Relaxed structures from a DFT study of these cases:
- an O vacancy with 2 La in place of 2 Hf beside it near the interface of amorphous HfO2 on amorphous In3GaZn2O8
- an O vacancy near the interface of amorphous HfO2 on amorphous In3GaZn2O8

They can include metastable forms and reference structures, such as a clean host or a free molecule. Learned potentials proposed many of the starting structures, and made any amorphous part.

A periodic cell (Ga10Hf38In30La2O159Zn20, charge +2), relaxed in r2SCAN:
259
Lattice="11 0 0 0 11 0 0 0 26.6804" pbc="T T T"
O 4.326 5.69 0.338
In 1.718 9.229 0.279
O 5.089 10.946 0.484
Ga 0.794 4.074 0.733
O 3.46 8.222 0.732
O 10.464 5.373 0.864
In 9.592 1.817 0.952
Zn 5.079 1.821 1.062
O 0.38 7.752 1.099
O 6.981 5.252 1.415
Zn 6.876 7.346 1.436
O 8.821 7.299 1.505
O 7.423 9.646 1.484
In 9.605 9.351 1.784
O 0.552 2.592 1.88
O 0.698 10.172 1.913
In 1.848 0.934 2.018
O 1.9 5.015 1.996
In 4.852 9.467 1.961
In 3.648 6.457 2.122
In 8.865 5.242 2.317
Zn 7.23 0.37 2.352
O 3.559 2.135 2.381
Ga 0.723 6.446 2.396
O 9.245 0.374 2.462
O 6.398 2.223 2.518
Zn 5.912 4.074 2.471
O 9.128 3.179 2.74
O 5.376 7.568 2.767
O 3.131 10.391 2.925
Zn 3.017 3.754 3.299
O 2.109 7.31 3.287
O 4.585 4.978 3.479
O 10.495 5.886 3.641
O 5.78 10.651 3.55
In 1.558 9.22 3.717
Zn 4.273 0.852 3.783
Zn 7.757 2.425 3.948
In 10.994 3.386 3.945
O 10.267 9.043 3.875
O 0.722 1.258 4.197
O 7.882 5.589 4.215
In 9.979 0.096 4.483
In 5.783 6.537 4.662
In 9.256 7.337 4.692
O 1.863 3.859 4.826
O 8.024 0.647 4.89
O 7.3 8.048 4.873
In 6.657 9.892 5.321
O 3.551 1.362 5.444
O 9.797 3.629 5.609
O 7.06 3.071 5.656
O 3.87 6.866 5.689
Ga 8.095 4.631 5.837
O 1.91 9.233 5.764
In 1.583 1.254 6.163
In 2.66 5.205 6.227
O 4.776 9.693 6.345
O 6.339 5.477 6.37
O 10.741 0.042 6.466
O 9.941 7.945 6.549
Ga 3.413 8.426 6.54
Ga 4.29 0.415 6.848
In 7.658 1.387 6.881
Zn 5.526 3.566 6.88
Zn 0.371 9.169 6.94
O 7.51 10.322 7.187
O 5.615 1.535 7.417
O 8.869 5.34 7.394
O 1.051 5.539 7.449
O 3.852 4.185 7.543
In 10.607 3.98 7.608
O 2.773 0.349 7.86
O 0.892 2.282 7.876
Ga 9.214 7.062 7.944
O 9.108 2.259 8.014
Zn 6.471 6.06 8.165
O 2.962 8.084 8.316
In 10.376 0.55 8.503
O 6.414 4.062 8.781
O 7.614 7.563 8.769
O 0.563 9.727 8.829
Zn 1.528 6.713 8.944
In 7.089 9.686 9.098
Zn 2.246 1.991 9.273
O 10.489 7.004 9.303
Zn 5.476 1.26 9.411
In 2.692 9.855 9.459
In 4.439 4.462 9.586
In 8.075 3.225 9.664
O 10.016 4.197 9.716
O 9.124 9.98 9.701
O 5.027 10.329 9.659
O 7.344 1.096 9.755
O 5.375 6.47 9.797
O 4.105 2.436 9.901
O 2.774 5.691 10.194
Ga 10.575 8.771 10.232
O 10.475 1.175 10.45
O 2.391 0.477 10.686
Ga 9.805 5.838 10.746
O 1.493 8.031 10.726
In 3.82 7.357 10.906
O 1.772 3.017 11.03
In 7.06 7.1 11.026
O 7.978 5.216 11.135
In 8.641 0.439 11.279
O 6.808 9.188 11.264
O 9.196 7.577 11.352
In 10.721 2.998 11.471
Ga 5.252 10.175 11.64
Zn 0.841 0.314 11.749
O 8.572 2.61 11.74
O 3.658 9.197 11.762
In 3.586 1.97 11.926
In 2.186 4.832 12.016
O 10.949 5.116 12.036
O 10.8 9.675 11.972
O 4.286 4.132 12.052
O 5.528 0.985 12.3
O 5.388 6.844 12.524
Zn 7.66 3.976 12.591
In 1.339 8.342 12.817
O 10.921 1.455 13.031
In 9.146 8.74 13.122
Ga 5.068 5.2 13.309
O 8.268 10.769 13.25
O 2.438 6.556 13.396
O 2.677 0.922 13.509
O 1.832 3.738 13.762
O 5.36 9.962 13.754
O 6.571 4.275 14.023
O 10.707 7.693 13.981
Zn 5.887 8.102 13.999
O 7.716 7.62 14.099
Hf 6.39 0.641 14.248
Zn 3.455 10.318 14.28
La 0.188 5.439 14.415
Zn 9.712 0.741 14.465
Hf 1.257 2.034 14.562
O 2.199 8.838 14.734
O 10.517 3.125 14.974
O 4.372 5.432 15.019
O 5.117 2.059 15.152
O 0.358 0.131 15.438
O 8.084 1.236 15.404
Hf 3.111 7.063 15.421
Zn 8.292 6.893 15.727
O 4.86 8.083 15.679
Hf 5.627 3.996 15.949
O 1.71 5.816 16.183
O 6.022 10.894 16.207
O 2.345 2.288 16.272
O 3.153 10.711 16.26
O 9.884 6.057 16.434
La 9.019 3.759 16.497
O 6.965 5.461 16.613
Hf 1.289 9.825 16.632
Hf 4.203 1.251 16.883
O 6.924 2.869 17.003
O 7.494 8.077 17.086
Hf 5.677 9.088 17.22
Hf 7.59 0.952 17.41
O 4.3 3.628 17.406
O 2.46 7.996 17.362
O 10.761 8.4 17.384
O 9.338 10.727 17.634
O 0.137 4.141 17.675
Hf 0.581 6.504 17.746
Hf 2.069 3.44 17.884
O 9.241 2.09 18.242
Hf 8.974 8.871 18.336
O 5.729 1.235 18.424
O 5.18 7.5 18.446
O 1.216 10.772 18.435
Hf 6.791 6.244 18.473
O 4.371 9.987 18.551
O 7.121 10.087 18.607
O 3.291 1.935 18.702
O 8.346 4.598 18.917
O 2.128 5.241 18.87
Hf 10.422 0.584 19.203
O 0.88 2.226 19.181
O 5.742 4.958 19.419
Hf 3.429 8.258 19.367
Hf 5.154 3.06 19.459
Hf 10.26 3.653 19.498
O 10.615 5.88 19.544
O 8.261 7.249 19.503
O 1.346 7.774 19.752
O 9.94 9.553 19.988
Hf 2.421 0.754 20.126
Hf 5.813 10.759 20.113
O 8.488 4.598 20.374
O 6.779 2.515 20.458
O 9.761 2.005 20.714
Hf 1.478 5.858 20.707
O 3.522 6.721 20.715
O 2.623 9.764 20.733
O 4.425 1.106 20.782
O 5.016 9.089 20.931
O 0.547 0.23 21.007
O 4.176 3.701 21.136
Hf 9.273 6.411 21.146
O 0.374 4.057 21.166
Hf 0.623 9.138 21.238
O 7.255 10.734 21.465
O 2.204 1.959 21.778
O 0.037 7.036 21.915
Hf 7.467 3.445 22.012
O 8.024 7.633 22.115
Hf 0.21 2.119 22.169
Hf 4.356 5.503 22.169
O 6.373 5.18 22.364
O 2.236 5.645 22.57
Hf 3.867 9.116 22.612
Hf 4.072 2.17 22.669
Hf 8.129 9.564 22.709
O 8.847 5.172 22.794
O 1.917 8.579 22.825
O 10.155 9.439 22.805
O 4.114 0.029 23.123
O 6.179 2.382 23.197
O 8.908 2.544 23.266
O 4.812 7.34 23.27
O 4.03 4.083 23.619
O 0.552 0.663 23.747
O 0.422 3.249 23.849
Hf 7.165 6.59 23.762
Hf 1.349 6.879 23.869
O 7.168 8.643 24.267
O 8.568 10.901 24.294
Hf 9.69 4.219 24.523
O 3.183 1.858 24.58
Hf 7.492 1.695 24.681
Hf 10.462 10.228 24.727
O 6.089 0.207 24.894
O 10.926 5.882 24.874
O 3.738 9.17 24.858
O 5.754 5.792 25.026
O 2.786 6.3 25.085
O 0.55 8.486 25.249
Hf 4.086 0.109 25.255
Hf 1.134 1.883 25.296
O 8.462 6.204 25.275
O 7.982 3.536 25.41
Hf 3.821 4.282 25.594
Hf 4.477 7.36 25.62
Hf 7.218 9.905 26.102
O 10.814 0.539 26.228
O 10.527 3.107 26.173
O 9.233 9.117 26.196
O 5.263 3.095 26.321
O 2.12 3.506 26.276
Zn 6.688 4.62 26.314
Hf 10.002 7.098 26.326
O 2.365 0.286 26.508
O 7.887 0.982 26.629
O 6.024 8.269 26.595

A periodic cell (Ga10Hf38In30La2O159Zn20, charge +2), relaxed in r2SCAN:
259
Lattice="11 0 0 0 11 0 0 0 26.6804" pbc="T T T"
O 4.366 5.738 0.339
In 1.736 9.257 0.265
O 5.107 10.968 0.485
Ga 0.829 4.081 0.723
O 3.474 8.249 0.739
In 9.617 1.827 0.919
O 10.517 5.399 0.898
Zn 5.094 1.839 1.038
O 0.403 7.784 1.115
O 6.998 5.268 1.409
Zn 6.907 7.367 1.424
O 7.444 9.65 1.479
O 8.853 7.324 1.586
In 9.638 9.375 1.784
O 0.572 2.612 1.879
O 0.723 10.196 1.915
In 1.875 0.951 1.99
O 1.941 5.015 1.999
In 4.876 9.475 1.95
In 3.67 6.479 2.122
Zn 7.245 0.382 2.31
In 8.881 5.238 2.3
O 9.264 0.395 2.449
O 3.576 2.155 2.358
Zn 5.918 4.075 2.426
Ga 0.74 6.442 2.381
O 6.391 2.218 2.525
O 9.134 3.177 2.724
O 5.401 7.576 2.773
O 3.157 10.406 2.926
Zn 3.028 3.762 3.291
O 2.123 7.302 3.294
O 4.605 4.974 3.469
O 5.814 10.649 3.543
O 10.534 5.847 3.645
Zn 4.328 0.881 3.733
In 1.598 9.222 3.71
Zn 7.773 2.397 3.923
In 10.999 3.414 3.915
O 10.308 9.05 3.882
O 0.731 1.278 4.17
O 7.911 5.573 4.205
In 10.011 0.106 4.464
In 5.815 6.506 4.645
In 9.281 7.327 4.644
O 1.883 3.793 4.849
O 8.051 0.618 4.881
O 7.324 8.017 4.895
In 6.691 9.87 5.301
O 3.586 1.381 5.394
O 7.089 3.028 5.638
O 9.816 3.617 5.606
O 3.909 6.816 5.712
Ga 8.11 4.598 5.811
O 1.946 9.149 5.775
In 1.605 1.366 6.099
In 2.689 5.163 6.222
O 6.351 5.418 6.348
O 4.8 9.672 6.325
O 10.788 0.046 6.446
O 9.963 7.893 6.52
Ga 3.465 8.385 6.528
Ga 4.296 0.4 6.777
Zn 5.538 3.514 6.83
In 7.684 1.347 6.862
Zn 0.358 9.159 6.872
O 7.56 10.279 7.183
O 5.637 1.478 7.381
O 8.838 5.3 7.408
O 1.054 5.521 7.409
O 3.861 4.099 7.522
In 10.599 3.97 7.602
O 2.765 0.385 7.775
O 0.889 2.289 7.853
Ga 9.209 7.041 7.914
O 9.132 2.196 8.014
Zn 6.601 5.96 8.146
O 3.087 8.068 8.366
In 10.429 0.518 8.494
O 6.446 3.936 8.745
O 7.644 7.549 8.769
O 0.552 9.667 8.788
Zn 1.462 6.641 8.927
In 7.128 9.648 9.089
Zn 2.251 2.011 9.222
O 10.441 6.907 9.288
In 2.655 9.93 9.328
Zn 5.485 1.215 9.364
In 8.099 3.144 9.645
In 4.488 4.376 9.56
O 4.942 10.301 9.616
O 7.346 0.975 9.729
O 10.029 4.131 9.727
O 5.512 6.326 9.738
O 9.167 9.881 9.814
O 4.1 2.36 9.873
O 2.821 5.671 10.086
Ga 10.589 8.658 10.26
In 3.927 7.417 10.415
O 10.477 1.083 10.467
O 1.4 7.922 10.605
O 2.32 0.448 10.651
Ga 9.816 5.768 10.763
O 1.757 3.025 10.925
O 7.993 5.203 11.13
In 7.089 7.087 11.147
O 6.7 9.154 11.178
In 8.621 0.389 11.289
O 9.293 7.53 11.411
In 10.738 2.928 11.466
O 3.608 9.062 11.639
Ga 5.167 10.187 11.571
O 8.555 2.56 11.711
Zn 0.826 0.219 11.805
In 3.514 1.962 11.906
O 4.262 4.083 11.948
In 2.188 4.84 11.9
O 10.963 5.051 12.074
O 5.489 0.986 12.245
O 10.963 9.474 12.224
O 5.219 6.811 12.372
Zn 7.638 3.936 12.544
In 1.739 8.36 12.612
O 10.867 1.403 13.026
Ga 5.018 5.179 13.19
In 9.188 8.662 13.178
O 8.286 10.658 13.232
O 2.595 0.748 13.387
O 2.317 6.489 13.401
O 1.928 3.513 13.603
O 7.465 7.634 13.65
O 5.225 9.992 13.659
Zn 5.631 8.135 13.761
O 6.501 4.248 13.932
Hf 6.309 0.645 14.226
Zn 3.411 10.305 14.353
Zn 9.688 0.663 14.454
La 0.458 5.16 14.479
Hf 1.275 1.863 14.562
O 10.267 7.344 14.554
O 2.153 8.763 14.682
O 4.279 5.409 14.879
O 4.999 2.003 15.088
O 10.659 3.008 15.06
O 9.451 6.276 15.186
O 8.042 1.223 15.296
O 0.346 0.029 15.399
Zn 7.577 6.898 15.377
Hf 3.146 7.082 15.421
O 4.914 8.07 15.615
Hf 5.471 3.969 15.863
O 2.348 2.275 16.237
La 8.86 3.9 16.22
O 5.976 10.879 16.15
O 1.856 5.806 16.265
O 3.088 10.688 16.253
O 6.699 5.524 16.409
Hf 1.26 9.788 16.686
O 6.876 2.886 16.803
Hf 4.166 1.215 16.909
O 7.557 8.047 16.986
Hf 5.733 9.052 17.226
Hf 7.598 1.004 17.329
O 2.517 8.02 17.348
O 4.248 3.628 17.383
O 10.777 8.26 17.366
O 0.142 4.435 17.516
O 9.354 10.759 17.586
Hf 1.994 3.489 17.815
Hf 0.894 6.586 17.953
O 9.147 2.2 18.107
O 8.634 4.946 18.159
Hf 9 8.866 18.304
O 5.749 1.287 18.371
Hf 7.006 6.125 18.376
O 5.253 7.498 18.436
O 1.211 10.785 18.411
O 4.419 10.023 18.512
O 7.139 10.1 18.537
O 3.244 1.943 18.68
O 2.221 5.207 18.947
O 0.76 2.318 18.971
Hf 10.406 0.7 19.134
Hf 10.032 3.83 19.325
O 5.919 4.866 19.311
Hf 5.125 3.079 19.455
O 8.279 7.317 19.5
Hf 3.597 8.254 19.451
O 10.668 5.97 19.567
O 1.476 7.737 19.732
O 10.007 9.549 19.917
Hf 2.419 0.763 20.122
Hf 5.847 10.824 20.073
O 6.738 2.455 20.454
O 9.733 2.05 20.587
O 8.643 4.576 20.652
O 2.622 9.795 20.727
O 4.415 1.116 20.755
Hf 1.485 5.785 20.798
O 3.6 6.721 20.788
O 0.527 0.291 20.944
O 5.012 9.137 20.901
O 0.384 4.047 21.059
Hf 9.252 6.402 21.147
O 4.229 3.76 21.153
Hf 0.628 9.155 21.201
O 7.279 10.723 21.419
O 2.199 2.003 21.731
Hf 7.48 3.491 21.928
O 0.073 7.041 21.915
Hf 0.17 2.192 22.07
O 7.985 7.657 22.1
Hf 4.401 5.544 22.27
O 6.407 5.218 22.367
O 2.244 5.651 22.637
Hf 3.862 9.153 22.621
Hf 4.089 2.193 22.659
Hf 8.152 9.568 22.683
O 1.921 8.614 22.817
O 10.179 9.457 22.76
O 4.143 0.056 23.113
O 8.857 5.404 23.05
O 6.171 2.379 23.198
O 8.923 2.623 23.19
O 4.813 7.413 23.301
O 4.032 4.079 23.646
O 0.545 0.705 23.698
O 0.421 3.285 23.801
Hf 7.25 6.608 23.806
Hf 1.339 6.93 23.888
O 8.601 10.947 24.249
O 7.255 8.67 24.29
Hf 9.719 4.236 24.514
Hf 7.5 1.718 24.631
O 3.184 1.855 24.554
Hf 10.486 10.273 24.692
O 6.114 0.213 24.89
O 10.914 5.934 24.905
O 3.724 9.211 24.865
O 5.742 5.803 24.987
O 2.787 6.351 25.106
Hf 1.153 1.918 25.237
O 0.571 8.532 25.242
Hf 4.109 0.137 25.254
O 8.019 3.528 25.405
O 8.392 6.264 25.488
Hf 3.857 4.325 25.615
Hf 4.491 7.397 25.609
Hf 7.254 9.926 26.096
O 10.847 0.573 26.193
O 10.571 3.137 26.172
O 9.271 9.161 26.212
O 5.292 3.138 26.335
O 2.151 3.527 26.257
Zn 6.756 4.683 26.278
Hf 10.009 7.128 26.354
O 2.39 0.315 26.51
O 7.908 0.992 26.612
O 6.036 8.297 26.59

A periodic cell (Ga10Hf38In30La2O159Zn20, charge +2), relaxed in HSE06:
259
Lattice="11 0 0 0 11 0 0 0 26.6804" pbc="T T T"
O 4.336 5.74 0.33
In 1.725 9.23 0.274
O 5.091 10.97 0.492
Ga 0.803 4.075 0.734
O 3.477 8.258 0.718
In 9.62 1.818 0.948
O 10.479 5.382 0.863
Zn 5.091 1.839 1.081
O 0.396 7.762 1.082
O 7.028 5.272 1.402
Zn 6.891 7.363 1.427
O 8.841 7.324 1.49
O 7.45 9.668 1.468
In 9.617 9.37 1.775
O 0.589 2.581 1.876
O 0.71 10.182 1.902
In 1.882 0.93 1.968
O 1.917 5.043 1.963
In 4.854 9.492 1.956
In 3.666 6.492 2.112
In 8.896 5.259 2.324
Zn 7.239 0.378 2.357
O 3.567 2.133 2.397
Zn 5.942 4.101 2.443
Ga 0.737 6.459 2.381
O 9.261 0.39 2.456
O 6.442 2.251 2.506
O 9.18 3.2 2.744
O 5.384 7.599 2.757
O 3.126 10.396 2.911
O 2.123 7.341 3.248
Zn 3.033 3.788 3.26
O 4.611 5.008 3.442
O 5.776 10.665 3.548
O 10.493 5.957 3.622
In 1.556 9.231 3.699
Zn 4.244 0.842 3.805
Zn 7.79 2.441 3.941
O 10.267 9.069 3.863
In 0.024 3.354 3.962
O 0.703 1.266 4.243
O 7.903 5.604 4.212
In 9.977 0.1 4.482
In 5.787 6.548 4.654
In 9.255 7.365 4.675
O 1.874 3.941 4.769
O 8.03 0.646 4.88
O 7.298 8.062 4.855
In 6.649 9.894 5.309
O 3.517 1.327 5.47
O 9.828 3.659 5.605
O 7.095 3.08 5.655
O 3.864 6.87 5.674
O 1.899 9.249 5.739
Ga 8.118 4.644 5.829
In 1.57 1.152 6.196
In 2.661 5.209 6.221
O 6.357 5.491 6.349
O 4.771 9.693 6.321
O 10.715 0.008 6.476
O 9.946 7.909 6.538
Ga 3.402 8.434 6.517
Ga 4.295 0.402 6.866
In 7.66 1.385 6.865
Zn 5.552 3.577 6.872
Zn 0.365 9.146 6.94
O 7.486 10.332 7.173
O 5.62 1.54 7.391
O 8.872 5.316 7.406
O 3.883 4.223 7.522
O 1.072 5.5 7.467
In 10.623 3.958 7.602
O 2.784 0.306 7.88
O 0.894 2.245 7.866
Ga 9.223 7.035 7.938
O 9.115 2.235 7.995
Zn 6.478 6.047 8.157
O 2.932 8.092 8.28
In 10.367 0.533 8.508
O 7.622 7.558 8.75
O 6.423 4.055 8.785
O 0.552 9.719 8.833
Zn 1.545 6.703 8.949
In 7.103 9.674 9.079
Zn 2.245 1.954 9.276
O 10.49 6.992 9.297
Zn 5.492 1.275 9.391
In 2.688 9.812 9.484
In 8.094 3.222 9.64
In 4.439 4.457 9.561
O 5.081 10.345 9.621
O 10.022 4.182 9.706
O 9.117 9.986 9.702
O 7.36 1.132 9.754
O 5.377 6.451 9.8
O 4.105 2.441 9.892
O 2.791 5.681 10.211
Ga 10.576 8.764 10.231
O 10.474 1.167 10.446
O 2.401 0.453 10.685
Ga 9.818 5.83 10.737
O 1.483 8.024 10.727
O 1.768 2.992 11.034
In 7.069 7.091 10.992
In 3.849 7.298 10.969
O 7.996 5.23 11.122
O 6.807 9.155 11.239
In 8.637 0.458 11.261
O 9.205 7.576 11.332
In 10.721 2.989 11.458
Ga 5.271 10.169 11.591
Zn 0.84 0.313 11.744
O 8.584 2.622 11.724
O 3.688 9.183 11.658
In 3.595 1.953 11.908
In 2.186 4.797 12.009
O 10.955 5.098 12.027
O 10.812 9.663 11.974
O 4.274 4.113 12.061
O 5.528 0.963 12.278
O 5.408 6.816 12.525
Zn 7.668 3.991 12.569
In 1.317 8.303 12.808
O 10.928 1.464 13.029
In 9.152 8.729 13.093
O 8.275 10.757 13.208
Ga 5.056 5.179 13.312
O 2.47 6.551 13.361
O 2.685 0.938 13.498
O 5.346 9.954 13.734
O 1.83 3.744 13.766
O 10.697 7.659 13.949
O 6.567 4.262 14.002
Zn 5.902 8.102 13.984
O 7.736 7.66 14.113
Hf 6.394 0.616 14.231
Zn 3.449 10.328 14.276
Zn 9.724 0.717 14.445
La 0.209 5.422 14.405
Hf 1.26 2.034 14.556
O 2.204 8.829 14.702
O 10.526 3.138 14.977
O 4.387 5.426 15.026
O 5.14 2.043 15.139
O 0.373 0.125 15.432
O 8.091 1.18 15.384
Hf 3.124 7.067 15.407
Zn 8.318 6.898 15.721
O 4.873 8.076 15.671
Hf 5.662 3.986 15.933
O 1.717 5.828 16.158
O 6.027 10.883 16.199
O 2.353 2.285 16.267
O 3.159 10.715 16.255
O 9.91 6.039 16.41
La 9.054 3.759 16.514
O 6.999 5.445 16.604
Hf 1.311 9.826 16.632
Hf 4.223 1.26 16.871
O 6.965 2.852 16.962
O 7.511 8.059 17.099
Hf 5.694 9.077 17.212
O 2.467 7.997 17.342
Hf 7.608 0.94 17.389
O 4.33 3.583 17.382
O 10.767 8.389 17.386
O 9.349 10.722 17.643
O 0.161 4.139 17.677
Hf 0.601 6.496 17.731
Hf 2.089 3.432 17.877
O 9.266 2.086 18.232
Hf 8.989 8.869 18.343
O 5.752 1.235 18.414
O 5.202 7.493 18.438
O 1.226 10.773 18.43
Hf 6.815 6.239 18.458
O 4.394 9.972 18.542
O 7.13 10.081 18.59
O 3.308 1.932 18.698
O 8.376 4.596 18.933
O 2.144 5.239 18.854
Hf 10.44 0.585 19.199
O 0.902 2.226 19.177
O 5.762 4.935 19.365
Hf 3.461 8.25 19.377
Hf 5.172 3.049 19.461
Hf 10.288 3.649 19.499
O 10.64 5.879 19.541
O 8.283 7.24 19.503
O 1.382 7.771 19.752
O 9.962 9.554 19.986
Hf 2.435 0.756 20.122
Hf 5.818 10.748 20.094
O 8.512 4.596 20.359
O 6.793 2.522 20.464
O 9.794 2.004 20.705
Hf 1.503 5.861 20.696
O 3.544 6.7 20.708
O 2.638 9.768 20.726
O 4.441 1.103 20.773
O 5.013 9.079 20.915
O 0.568 0.232 20.998
O 4.215 3.706 21.148
Hf 9.297 6.405 21.14
O 0.396 4.058 21.16
Hf 0.645 9.139 21.23
O 7.26 10.702 21.442
O 2.227 1.96 21.772
O 0.061 7.039 21.903
Hf 7.471 3.462 22.012
O 8.057 7.63 22.114
Hf 0.236 2.122 22.161
Hf 4.363 5.508 22.194
O 6.386 5.199 22.359
O 2.248 5.652 22.566
Hf 3.882 9.128 22.611
Hf 4.095 2.171 22.669
Hf 8.155 9.562 22.696
O 8.856 5.175 22.788
O 1.937 8.583 22.816
O 10.181 9.443 22.799
O 4.147 0.038 23.122
O 6.199 2.39 23.2
O 8.916 2.559 23.254
O 4.826 7.356 23.262
O 4.043 4.079 23.632
O 0.565 0.675 23.738
O 0.425 3.251 23.845
Hf 7.187 6.599 23.756
Hf 1.362 6.889 23.861
O 7.2 8.649 24.254
O 8.589 10.903 24.273
Hf 9.701 4.231 24.52
O 3.196 1.847 24.577
Hf 7.524 1.697 24.666
Hf 10.485 10.238 24.717
O 3.757 9.185 24.842
O 6.112 0.22 24.905
O 10.942 5.895 24.87
O 5.768 5.814 25.019
O 2.811 6.317 25.067
O 0.575 8.501 25.242
Hf 4.108 0.115 25.256
Hf 1.149 1.898 25.283
O 8.486 6.2 25.263
O 7.993 3.541 25.392
Hf 3.825 4.322 25.602
Hf 4.498 7.386 25.616
Hf 7.253 9.916 26.093
O 10.837 0.553 26.211
O 10.539 3.116 26.177
O 9.262 9.13 26.185
O 2.128 3.519 26.265
Zn 6.709 4.634 26.302
Hf 10.014 7.106 26.329
O 5.248 3.154 26.373
O 2.379 0.28 26.505
O 7.931 0.991 26.606
O 6.047 8.294 26.579
